Relaxed crystal structures

HfIrSi (I41md), relaxed in PBE:
{"group": "I4_1md", "cell": {"a": 3.722, "c": 15.151}, "sites": [["Hf", "4a", 0, 0, 0], ["Ir", "4a", 0, 0, 0.5775], ["Si", "4a", 0, 0, 0.421]]}

BaAuSi (P-6m2), relaxed in PBE:
{"group": "P-6m2", "cell": {"a": 4.362, "c": 5.013}, "sites": [["Ba", "1a", 0, 0, 0], ["Au", "1d", "1/3", "2/3", 0.5], ["Si", "1f", "2/3", "1/3", 0.5]]}

LaIrSi (I41md), relaxed in PBE:
{"group": "I4_1md", "cell": {"a": 4.329, "c": 14.024}, "sites": [["La", "4a", 0, 0, 0], ["Ir", "4a", 0, 0, 0.5908], ["Si", "4a", 0, 0, 0.4193]]}

YPtSi (I41md), relaxed in r2SCAN:
{"group": "I4_1md", "cell": {"a": 4.105, "c": 14.263}, "sites": [["Y", "4a", 0, 0, 0], ["Pt", "4a", 0, 0, 0.586], ["Si", "4a", 0, 0, 0.419]]}

YPtSi (Pnma), no spin, relaxed in r2SCAN:
{"group": "Pnma", "cell": {"a": 7.013, "b": 4.278, "c": 7.449}, "sites": [["Y", "4c", -0.0032, 0.25, 0.7018], ["Pt", "4c", 0.1994, 0.25, 0.084], ["Si", "4c", 0.313, 0.25, 0.4119]]}

YAuSi (P63mc), relaxed in PBE:
{"group": "P6_3mc", "cell": {"a": 4.296, "c": 7.789}, "sites": [["Y", "2a", 0, 0, 0], ["Au", "2b", "1/3", "2/3", 0.2613], ["Si", "2b", "1/3", "2/3", 0.7315]]}

TaWSi (P-62m), relaxed in PBE:
{"group": "P-62m", "cell": {"a": 6.961, "c": 3.326}, "sites": [["Ta", "3f", 0.4005, 0, 0], ["W", "3g", 0.7408, 0, 0.5], ["Si", "1a", 0, 0, 0], ["Si", "2d", "1/3", "2/3", 0.5]]}

LuPtSi (I41md), relaxed in r2SCAN:
{"group": "I4_1md", "cell": {"a": 4.022, "c": 14.236}, "sites": [["Lu", "4a", 0, 0, 0], ["Pt", "4a", 0, 0, 0.5844], ["Si", "4a", 0, 0, 0.419]]}
